Relaxed surfaces of SrZn2F6 (P-31m)

Miller indices refer to the conventional cell with roughly a = 5.4 Å, c = 5.0 Å. A slab's termination, or an adsorbate's site, needn't be the most stable one. Unless it was free, the lattice is the bulk crystal's, which may come from another functional.

A (10-11) slab (18 F, 3 Sr and 6 Zn atoms), relaxed in r2SCAN:
27
Lattice="5.3068 0 0 2.6534 6.9518 0 0 0 24.7089" pbc="T T F"
F 6.88 6.872 7.748
F 3.384 2.763 7.964
Zn 2.767 1.006 8.425
F 4.402 6.163 8.599
Sr 5.237 3.89 8.942
F 0.98 1.682 9.003
Zn 2.675 6.833 9.371
F 1.942 4.97 9.867
F 3.726 0.892 10.195
F 4.345 3.896 11.165
F 3.426 6.678 11.273
Zn 2.648 4.866 11.752
F 1.673 3.099 12.077
Sr 2.653 0.875 12.354
F 6.287 5.603 12.632
Zn 5.312 3.836 12.957
F 4.535 2.024 13.436
F 3.615 4.806 13.544
F 1.581 0.858 14.514
F 6.019 3.732 14.842
Zn 5.285 1.869 15.338
F 4.327 0.068 15.706
Sr 2.724 4.812 15.767
F 3.558 2.539 16.11
Zn 2.54 0.745 16.284
F 4.576 5.94 16.745
F 1.08 1.83 16.961

A (20-21) slab (30 F, 5 Sr and 10 Zn atoms), relaxed in r2SCAN:
45
Lattice="5.3068 0 0 2.6534 11.3993 0 0 0 25.6828" pbc="T T F"
F 3.958 11.292 7.743
F 3.288 8 7.941
Zn 5.196 0.814 8.466
F 3.785 1.977 8.456
F 4.099 5.241 8.785
Sr 4.907 9.401 8.923
Zn 2.656 6.536 8.969
F 6.199 7.409 9.332
F 7.017 10.669 9.429
F 1.617 4.924 9.603
F 0.7 1.403 10.211
Zn 5.253 5.834 10.248
Sr 2.731 2.924 10.423
F 3.673 7.135 10.658
F 4.086 10.125 11.033
F 4.654 4.159 11.275
Zn 7.767 11.304 11.299
F 3.411 0.876 11.643
F 6.129 6.285 12.018
F 6.785 9.716 12.083
F 1.893 3.616 12.667
Zn 5.132 10.766 12.658
Sr 2.653 7.693 12.841
F 0.76 0.371 13.015
Zn 5.482 4.621 13.024
F 3.828 5.671 13.6
F 4.485 9.101 13.665
F 4.549 3.111 14.04
Zn 2.847 4.083 14.384
F 5.96 11.228 14.408
F 6.528 5.262 14.65
F 6.94 8.251 15.025
Sr 5.229 1.064 15.26
Zn 5.36 9.553 15.435
F 1.953 2.585 15.471
F 3.69 10.463 16.079
F 3.597 4.718 16.254
F 4.415 7.978 16.35
Zn 2.65 8.851 16.714
Sr 5.706 5.986 16.76
F 6.515 10.146 16.897
F 4.176 2.01 17.227
Zn 2.764 3.173 17.217
F 2.019 7.387 17.741
F 1.349 4.095 17.94

A (11-22) slab (36 F, 6 Sr and 12 Zn atoms), relaxed in r2SCAN:
54
Lattice="7.4409 0 0 0 9.1917 0 0 0 25.2941" pbc="T T F"
F 6.536 0 7.373
F 5.751 2.387 7.901
F 5.751 6.804 7.901
F 1.589 0 8.016
Sr 4.118 0 8.086
Zn 0.142 1.526 8.107
F 1.405 2.89 8.066
F 1.405 6.302 8.066
Zn 0.142 7.666 8.107
F 4.212 4.596 9.511
Sr 1.784 4.596 9.72
F 3.961 1.615 9.767
Zn 5.484 3.033 9.75
Zn 5.484 6.159 9.75
F 3.961 7.577 9.767
F 6.998 1.573 10.022
F 6.771 4.596 9.959
F 6.998 7.619 10.022
F 2.261 0 11.495
F 2.115 2.93 11.576
F 2.115 6.262 11.576
Zn 3.576 1.53 11.745
F 5.1 2.893 11.74
F 5.1 6.299 11.74
Zn 3.576 7.662 11.745
Sr 7.297 0 11.857
F 4.876 0 12.038
F 0.415 4.596 13.256
Sr 5.435 4.596 13.437
Zn 1.715 3.066 13.549
Zn 1.715 6.125 13.549
F 0.191 1.703 13.554
F 0.191 7.489 13.554
F 3.176 1.666 13.718
F 3.176 7.526 13.718
F 3.03 4.596 13.799
F 5.961 0 15.336
F 5.734 3.023 15.272
F 5.734 6.169 15.272
Zn 7.248 1.563 15.544
F 1.33 2.981 15.528
F 1.33 6.211 15.528
Zn 7.248 7.629 15.544
Sr 3.508 0 15.575
F 1.08 0 15.783
F 3.886 1.706 17.228
Zn 5.15 3.07 17.188
Sr 1.173 4.596 17.208
Zn 5.15 6.122 17.188
F 3.886 7.486 17.228
F 3.702 4.596 17.278
F 6.981 2.208 17.393
F 6.981 6.983 17.393
F 6.196 4.596 17.921
